Relaxed point defects in Al7As6S2Li (P-4m2)

Each is one defect in a periodic cell, named by the atoms that it adds and removes. Nearby atoms may have rearranged, and its site needn't be the most stable one. Unless it was free, the lattice is the bulk crystal's, which may come from another functional.

Ge in place of one As atom (Al56As47GeLi8S16, charge +1, atomic moments summing to 1.1 μB), relaxed in r2SCAN+rVV10:
128
Lattice="7.9059 7.9059 0 -7.9059 7.9059 0 0 0 22.4277" pbc="T T T"
Al -3.942 7.905 0.004
Al 3.941 7.904 0.005
Al -3.941 11.859 0.004
Al 3.94 11.862 0.004
As -3.953 5.931 1.432
As 3.952 5.929 1.432
As -3.902 9.882 1.427
As 0.001 9.882 1.437
As 3.902 9.883 1.425
Ge 0.001 1.978 1.491
As 0 5.931 1.458
As -0.001 13.836 1.458
Al -5.916 5.932 2.879
Al -1.99 5.93 2.88
Al 1.99 5.93 2.88
Al 5.915 5.931 2.879
Al -5.864 9.883 2.854
Al -1.958 9.884 2.882
Al 1.959 9.884 2.882
Al 5.863 9.883 2.852
As -1.983 3.953 4.306
As 1.984 3.954 4.307
As -5.922 7.907 4.307
As -1.972 7.907 4.309
As 1.972 7.907 4.309
As 5.922 7.907 4.306
As -1.972 11.86 4.309
As 1.972 11.861 4.309
Al 0 0.012 5.737
Al 0 3.943 5.737
Al 3.944 11.858 5.75
Al -3.944 7.908 5.751
Al 0 7.903 5.752
Al 3.944 7.909 5.75
Al -3.944 11.859 5.751
Al 0 11.866 5.752
As 0 1.978 7.173
As -3.953 5.93 7.171
As 0 5.921 7.165
As 3.953 5.931 7.171
As -3.95 9.884 7.173
As -0.001 9.885 7.169
As 3.95 9.884 7.173
As 0 13.846 7.166
Al -1.977 1.978 8.592
Al 1.977 1.978 8.592
Al -5.932 5.933 8.593
Al -1.974 5.929 8.592
Al 1.974 5.929 8.593
Al 5.932 5.933 8.593
Al -1.974 9.883 8.595
Al 1.973 9.883 8.594
S -1.978 3.954 9.814
S 1.977 3.954 9.814
S -5.929 7.907 9.814
S -1.974 7.905 9.813
S 1.973 7.906 9.813
S 5.928 7.908 9.814
S -1.973 11.861 9.812
S 1.972 11.861 9.812
Li 0 0.002 11.214
Li 0 3.952 11.214
Li -3.952 7.907 11.213
Li 0 7.906 11.217
Li 3.951 7.906 11.213
Li -3.951 11.859 11.213
Li -0.001 11.859 11.217
Li 3.95 11.859 11.213
S 0 1.977 12.612
S -3.954 5.929 12.611
S -0.001 5.929 12.612
S 3.953 5.93 12.612
S -3.953 9.883 12.612
S 0 9.883 12.614
S 3.951 9.883 12.613
S 0 13.836 12.611
Al -1.978 1.977 13.836
Al 1.977 1.976 13.837
Al -5.93 5.931 13.836
Al -1.978 5.929 13.835
Al 1.977 5.928 13.836
Al 5.929 5.93 13.836
Al -1.976 9.882 13.837
Al 1.975 9.882 13.838
As -1.978 3.954 15.255
As 1.977 3.953 15.256
As -5.929 7.906 15.257
As -1.973 7.905 15.256
As 1.974 7.904 15.255
As 5.925 7.906 15.255
As -1.975 11.859 15.256
As 1.975 11.861 15.256
Al -0.002 0.002 16.677
Al -0.001 3.948 16.678
Al -3.95 7.906 16.679
Al 0.001 7.906 16.684
Al 3.949 7.906 16.68
Al -3.951 11.858 16.68
Al 0 11.86 16.682
Al 3.95 11.858 16.68
As 0.001 1.975 18.119
As -3.954 5.93 18.12
As -0.001 5.922 18.119
As 3.952 5.929 18.121
As -3.949 9.882 18.115
As -0.003 9.884 18.122
As 3.948 9.882 18.117
As 0.001 13.842 18.12
Al -1.976 5.933 19.546
Al 1.973 5.934 19.547
Al -5.927 9.883 19.542
Al -1.978 9.882 19.55
Al 1.975 9.882 19.548
Al 5.927 9.882 19.541
Al -1.975 13.833 19.546
Al 1.974 13.831 19.548
As -1.993 3.946 20.99
As 1.991 3.947 20.992
As -5.916 7.913 20.991
As -1.975 7.902 20.987
As 1.974 7.903 20.987
As 5.914 7.913 20.99
As -1.975 11.863 20.986
As 1.974 11.861 20.986
Al -0.002 3.985 22.393
Al 0 7.907 22.41
Al -0.001 11.858 22.411
Al -0.002 15.782 22.394

Ge in place of one As atom (Al112As95GeLi16S32, charge -1), relaxed in r2SCAN+rVV10:
256
Lattice="15.8118 0 0 0 15.8118 0 0 0 22.4277" pbc="T T T"
Al -0.001 0.034 0.022
Al 3.94 0.013 0.001
Al 7.905 0.004 -0.002
Al 11.871 0.013 0.001
Al -0.001 3.918 0.023
Al 3.94 3.941 0
Al 11.871 3.941 0
Al 0 7.907 0.005
Al 3.949 7.901 0.003
Al 7.906 7.903 0.001
Al 11.863 7.901 0.003
Al 0 11.858 0.005
Al 3.949 11.864 0.002
Al 7.906 11.862 0.001
Al 11.863 11.864 0.002
Ge 0 1.976 1.434
As 3.963 1.977 1.446
As 7.906 1.977 1.436
As 11.849 1.977 1.446
As 0 5.94 1.421
As 3.948 5.925 1.434
As 7.905 5.927 1.435
As 11.863 5.925 1.434
As 0 9.883 1.433
As 3.951 9.883 1.433
As 7.906 9.883 1.434
As 11.861 9.883 1.433
As 0 13.825 1.422
As 3.948 13.84 1.434
As 7.906 13.838 1.435
As 11.863 13.84 1.433
Al 1.941 1.977 2.845
Al 13.87 1.977 2.845
Al 5.929 1.977 2.862
Al 9.882 1.977 2.862
Al 1.964 5.917 2.867
Al 5.924 5.925 2.865
Al 9.887 5.925 2.865
Al 13.847 5.917 2.867
Al 1.973 9.883 2.87
Al 5.927 9.883 2.867
Al 9.885 9.883 2.867
Al 13.838 9.883 2.87
Al 1.964 13.848 2.868
Al 5.924 13.839 2.865
Al 9.887 13.839 2.865
Al 13.847 13.848 2.868
As 1.992 0.002 4.312
As 5.93 0 4.305
As 9.881 0 4.305
As 13.819 0.002 4.312
As 1.992 3.951 4.312
As 5.93 3.953 4.305
As 9.881 3.953 4.305
As 13.82 3.951 4.312
As 1.977 7.903 4.3
As 5.928 7.905 4.301
As 9.884 7.905 4.301
As 13.835 7.903 4.3
As 1.977 11.862 4.3
As 5.928 11.86 4.301
As 9.883 11.86 4.301
As 13.835 11.862 4.3
Al 0 0.001 5.718
Al 7.906 -0.001 5.735
Al 0 3.953 5.719
Al 3.952 3.96 5.741
Al 7.905 3.954 5.737
Al 11.86 3.96 5.741
Al 0 7.905 5.733
Al 3.95 7.905 5.735
Al 7.906 7.906 5.733
Al 11.862 7.905 5.735
Al 0 11.86 5.733
Al 3.95 11.86 5.736
Al 7.906 11.859 5.734
Al 11.861 11.86 5.736
Al 3.951 15.805 5.741
Al 11.86 15.805 5.741
As 0 1.976 7.16
As 3.954 1.977 7.17
As 7.906 1.976 7.17
As 11.857 1.977 7.17
As 0 5.928 7.163
As 3.957 5.936 7.176
As 7.906 5.933 7.171
As 11.854 5.935 7.176
As 0 9.882 7.166
As 3.955 9.882 7.168
As 7.906 9.882 7.167
As 11.857 9.883 7.168
As 0 13.838 7.163
As 3.957 13.83 7.176
As 7.906 13.833 7.171
As 11.854 13.83 7.176
Al 1.972 1.977 8.578
Al 5.927 1.977 8.585
Al 9.884 1.977 8.585
Al 13.839 1.977 8.578
Al 1.973 5.931 8.581
Al 5.93 5.932 8.589
Al 9.881 5.932 8.589
Al 13.838 5.931 8.581
Al 1.975 9.882 8.583
Al 5.93 9.883 8.586
Al 9.882 9.883 8.586
Al 13.836 9.882 8.582
Al 1.973 13.835 8.582
Al 5.93 13.833 8.59
Al 9.881 13.833 8.59
Al 13.838 13.835 8.582
S 1.976 0 9.812
S 5.931 0 9.817
S 9.881 0 9.818
S 13.836 0 9.812
S 1.976 3.954 9.811
S 5.931 3.954 9.817
S 9.881 3.954 9.817
S 13.836 3.954 9.811
S 1.976 7.907 9.814
S 5.932 7.909 9.819
S 9.88 7.909 9.819
S 13.836 7.908 9.814
S 1.976 11.858 9.814
S 5.932 11.856 9.818
S 9.879 11.856 9.819
S 13.836 11.858 9.814
Li 0 0.001 11.211
Li 3.951 0.001 11.212
Li 7.906 0.002 11.215
Li 11.861 0.001 11.212
Li 0 3.952 11.211
Li 3.951 3.952 11.212
Li 7.906 3.951 11.215
Li 11.861 3.952 11.212
Li 0 7.905 11.212
Li 3.952 7.905 11.212
Li 7.906 7.905 11.215
Li 11.859 7.905 11.212
Li 0 11.861 11.212
Li 3.952 11.86 11.212
Li 7.906 11.861 11.216
Li 11.859 11.86 11.212
S 0 1.976 12.614
S 3.952 1.976 12.616
S 7.906 1.976 12.616
S 11.859 1.976 12.616
S 0 5.929 12.613
S 3.953 5.929 12.614
S 7.906 5.928 12.613
S 11.858 5.929 12.614
S 0 9.882 12.609
S 3.953 9.882 12.611
S 7.906 9.882 12.607
S 11.858 9.882 12.611
S 0 13.837 12.613
S 3.953 13.837 12.614
S 7.906 13.838 12.613
S 11.858 13.837 12.614
Al 1.975 1.977 13.845
Al 5.929 1.977 13.843
Al 9.882 1.977 13.843
Al 13.836 1.977 13.845
Al 1.976 5.927 13.842
Al 5.93 5.928 13.842
Al 9.882 5.928 13.842
Al 13.835 5.927 13.842
Al 1.976 9.882 13.838
Al 5.931 9.882 13.836
Al 9.88 9.882 13.836
Al 13.835 9.882 13.838
Al 1.976 13.838 13.842
Al 5.93 13.837 13.842
Al 9.882 13.837 13.842
Al 13.835 13.838 13.842
As 1.976 0.001 15.262
As 5.931 0.001 15.26
As 9.881 0.001 15.26
As 13.835 0.001 15.262
As 1.976 3.953 15.262
As 5.93 3.953 15.26
As 9.881 3.953 15.26
As 13.835 3.953 15.262
As 1.976 7.907 15.255
As 5.931 7.908 15.254
As 9.88 7.908 15.254
As 13.835 7.907 15.255
As 1.977 11.858 15.255
As 5.931 11.857 15.254
As 9.88 11.857 15.254
As 13.835 11.858 15.255
Al 0 0.004 16.698
Al 3.954 0.002 16.693
Al 7.906 0.001 16.694
Al 11.858 0.002 16.693
Al 0 3.95 16.698
Al 3.954 3.951 16.693
Al 7.906 3.952 16.693
Al 11.858 3.951 16.693
Al 0 7.905 16.69
Al 3.955 7.908 16.685
Al 7.906 7.906 16.691
Al 11.856 7.908 16.685
Al 0 11.861 16.689
Al 3.955 11.857 16.686
Al 7.906 11.859 16.69
Al 11.856 11.857 16.686
As 0 1.977 18.132
As 3.952 1.977 18.127
As 7.906 1.977 18.126
As 11.86 1.977 18.127
As 0 5.932 18.122
As 3.958 5.935 18.116
As 7.906 5.931 18.124
As 11.853 5.935 18.116
As 0 9.883 18.121
As 3.954 9.882 18.122
As 7.906 9.883 18.126
As 11.858 9.882 18.122
As 0 13.834 18.122
As 3.958 13.83 18.116
As 7.906 13.834 18.124
As 11.853 13.83 18.116
Al 1.977 1.977 19.576
Al 5.928 1.977 19.562
Al 9.883 1.977 19.562
Al 13.834 1.977 19.576
Al 1.983 5.928 19.555
Al 5.928 5.927 19.56
Al 9.883 5.927 19.56
Al 13.828 5.928 19.555
Al 1.976 9.883 19.56
Al 5.928 9.882 19.562
Al 9.884 9.882 19.562
Al 13.835 9.883 19.56
Al 1.983 13.838 19.555
Al 5.928 13.838 19.56
Al 9.883 13.838 19.56
Al 13.828 13.838 19.555
As 5.926 -0.001 20.994
As 9.885 -0.001 20.994
As 1.974 3.968 20.982
As 5.926 3.954 20.994
As 9.885 3.954 20.994
As 13.836 3.968 20.982
As 1.976 7.907 20.99
As 5.928 7.905 20.994
As 9.883 7.905 20.994
As 13.835 7.907 20.99
As 1.977 11.859 20.99
As 5.928 11.86 20.993
As 9.883 11.86 20.993
As 13.835 11.859 20.99
As 1.974 15.798 20.982
As 13.837 15.798 20.982
Al 7.905 3.95 22.425

Ge in place of one As atom (Al112As95GeLi16S32, atomic moments summing to 0.5 μB), relaxed in r2SCAN+rVV10:
256
Lattice="15.8118 0 0 0 15.8118 0 0 0 22.4277" pbc="T T T"
Al 3.961 0.008 0.009
Al 7.907 0.002 0.001
Al 11.855 0.01 0.01
Al 3.957 3.943 0.01
Al 11.851 3.944 0.008
Al 7.905 3.951 0.002
Al -0.001 7.881 0
Al 3.956 7.903 0.007
Al 7.906 7.904 0.005
Al 11.856 7.903 0.007
Al 0 11.882 0
Al 3.955 11.862 0.007
Al 7.906 11.861 0.005
Al 11.857 11.862 0.007
As 3.977 1.975 1.449
As 7.906 1.976 1.438
As 11.835 1.978 1.449
As -0.001 5.865 1.435
As 3.954 5.925 1.438
As 7.906 5.927 1.437
As 11.859 5.925 1.438
As 0 9.882 1.436
As 3.953 9.883 1.437
As 7.906 9.883 1.437
As 11.859 9.883 1.437
As 3.953 13.839 1.438
As 7.906 13.838 1.438
As 11.858 13.839 1.438
As 0.001 13.898 1.434
Ge 0 1.975 1.525
Al 2 1.967 2.889
Al 5.941 1.976 2.876
Al 9.871 1.977 2.876
Al 13.811 1.988 2.889
Al 1.98 5.908 2.875
Al 5.931 5.926 2.874
Al 9.881 5.926 2.874
Al 13.831 5.913 2.877
Al 1.979 9.881 2.873
Al 5.93 9.882 2.872
Al 9.882 9.882 2.872
Al 13.833 9.884 2.873
Al 5.93 13.838 2.874
Al 9.882 13.838 2.874
Al 1.98 13.852 2.876
Al 13.832 13.857 2.874
As 5.933 -0.001 4.312
As 9.88 -0.001 4.312
As 13.817 0.001 4.329
As 1.995 3.953 4.33
As 5.933 3.954 4.311
As 9.878 3.954 4.312
As 13.813 3.962 4.337
As 1.975 7.899 4.299
As 5.929 7.905 4.306
As 9.883 7.905 4.305
As 13.837 7.903 4.3
As 1.975 11.862 4.3
As 5.929 11.859 4.306
As 9.883 11.859 4.306
As 13.837 11.866 4.299
As 1.999 15.803 4.336
Al 0 0.003 5.738
Al 0 3.95 5.739
Al 7.905 3.955 5.749
Al 0 7.903 5.738
Al 3.952 7.904 5.739
Al 7.906 7.906 5.74
Al 11.859 7.905 5.74
Al 0 11.861 5.739
Al 3.952 11.861 5.74
Al 7.906 11.859 5.741
Al 11.86 11.861 5.74
Al 7.906 15.81 5.747
Al 3.963 3.957 5.758
Al 11.845 3.96 5.761
Al 3.967 15.805 5.762
Al 11.849 15.808 5.759
As 0 1.976 7.174
As 3.958 1.977 7.183
As 7.906 1.976 7.178
As 11.854 1.978 7.183
As 0.001 5.93 7.171
As 3.958 5.936 7.181
As 7.906 5.934 7.177
As 11.852 5.939 7.184
As 0 9.882 7.167
As 3.953 9.882 7.168
As 7.906 9.882 7.171
As 11.859 9.883 7.168
As -0.001 13.836 7.171
As 3.959 13.826 7.184
As 7.906 13.832 7.177
As 11.855 13.829 7.181
Al 1.976 1.977 8.592
Al 5.932 1.977 8.598
Al 9.88 1.977 8.598
Al 13.835 1.977 8.592
Al 1.976 5.931 8.59
Al 5.932 5.933 8.596
Al 9.879 5.934 8.598
Al 13.836 5.931 8.59
Al 1.977 9.882 8.586
Al 5.93 9.882 8.589
Al 9.882 9.883 8.589
Al 13.835 9.882 8.586
Al 1.975 13.834 8.59
Al 5.933 13.831 8.598
Al 9.88 13.832 8.596
Al 13.836 13.835 8.591
S 1.977 -0.002 9.819
S 13.835 -0.001 9.819
S 1.976 3.955 9.818
S 5.932 3.956 9.823
S 9.88 3.956 9.823
S 13.835 3.955 9.818
S 1.976 7.909 9.817
S 5.93 7.91 9.82
S 9.881 7.911 9.822
S 13.836 7.909 9.817
S 1.975 11.856 9.816
S 5.931 11.854 9.821
S 9.882 11.855 9.82
S 13.836 11.856 9.816
S 5.931 15.81 9.823
S 9.881 15.809 9.823
Li 0 -0.001 11.216
Li 3.953 -0.001 11.217
Li 11.859 -0.001 11.218
Li 0 3.954 11.217
Li 3.953 3.954 11.218
Li 7.906 3.955 11.221
Li 11.859 3.954 11.218
Li 0 7.907 11.215
Li 3.952 7.907 11.216
Li 7.905 7.91 11.217
Li 11.86 7.908 11.216
Li 0 11.858 11.216
Li 3.952 11.857 11.216
Li 7.906 11.855 11.217
Li 11.86 11.857 11.216
Li 7.906 15.81 11.22
S 0 1.976 12.616
S 3.953 1.976 12.616
S 7.906 1.976 12.614
S 11.859 1.976 12.616
S 0 5.931 12.616
S 3.953 5.932 12.616
S 7.906 5.935 12.614
S 11.859 5.932 12.616
S 0 9.882 12.616
S 3.952 9.882 12.617
S 7.906 9.882 12.616
S 11.86 9.882 12.617
S 0 13.834 12.616
S 3.953 13.834 12.616
S 7.906 13.831 12.614
S 11.859 13.834 12.616
Al 1.977 1.976 13.842
Al 5.93 1.976 13.841
Al 9.882 1.976 13.841
Al 13.835 1.976 13.842
Al 1.977 5.93 13.842
Al 5.93 5.932 13.841
Al 9.882 5.932 13.841
Al 13.835 5.93 13.842
Al 1.976 9.882 13.842
Al 5.93 9.882 13.841
Al 9.882 9.883 13.841
Al 13.836 9.882 13.842
Al 1.977 13.835 13.842
Al 5.93 13.833 13.841
Al 9.882 13.833 13.841
Al 13.835 13.835 13.842
As 1.977 -0.001 15.259
As 5.933 -0.002 15.256
As 13.835 0 15.259
As 1.977 3.953 15.259
As 5.932 3.955 15.256
As 9.88 3.955 15.256
As 13.835 3.953 15.259
As 1.976 7.906 15.262
As 5.929 7.907 15.261
As 9.882 7.908 15.26
As 13.836 7.907 15.262
As 1.976 11.858 15.261
As 5.93 11.857 15.26
As 9.883 11.857 15.26
As 13.836 11.858 15.261
As 9.879 15.81 15.256
Al 0 0 16.687
Al 7.906 0 16.691
Al 0 3.953 16.687
Al 3.957 3.954 16.683
Al 7.906 3.953 16.69
Al 11.855 3.954 16.684
Al 0 7.907 16.692
Al 3.953 7.909 16.69
Al 7.906 7.907 16.691
Al 11.858 7.91 16.688
Al 0 11.858 16.691
Al 3.954 11.855 16.688
Al 7.906 11.858 16.691
Al 11.858 11.856 16.689
Al 3.957 15.81 16.684
Al 11.854 15.81 16.683
As 0 1.977 18.121
As 3.964 1.977 18.112
As 7.906 1.977 18.125
As 11.848 1.976 18.112
As 0 5.928 18.126
As 3.958 5.93 18.12
As 7.905 5.93 18.125
As 11.852 5.932 18.118
As 0 9.882 18.132
As 3.952 9.882 18.13
As 7.906 9.883 18.127
As 11.86 9.883 18.13
As 0 13.836 18.126
As 3.96 13.832 18.118
As 7.906 13.835 18.125
As 11.854 13.834 18.119
Al 1.99 1.976 19.537
Al 13.822 1.976 19.537
Al 1.982 5.933 19.549
Al 13.827 5.937 19.546
Al 1.985 13.828 19.546
Al 13.829 13.831 19.549
Al 5.931 1.977 19.56
Al 9.88 1.976 19.56
Al 5.93 5.929 19.561
Al 9.881 5.93 19.561
Al 1.975 9.881 19.565
Al 5.93 9.882 19.563
Al 9.882 9.883 19.563
Al 13.837 9.883 19.566
Al 5.931 13.835 19.561
Al 9.882 13.835 19.561
As 2.004 -0.001 20.968
As 5.932 -0.001 20.993
As 9.884 0 20.994
As 13.816 0.003 20.974
As 1.995 3.949 20.975
As 5.928 3.954 20.994
As 9.88 3.954 20.993
As 13.808 3.953 20.968
As 1.977 7.9 21
As 5.929 7.906 20.997
As 9.883 7.906 20.997
As 13.834 7.901 20.999
As 1.977 11.863 20.999
As 5.929 11.859 20.997
As 9.883 11.859 20.997
As 13.835 11.864 21
Al 0.009 0.056 22.35
Al 15.802 3.897 22.351
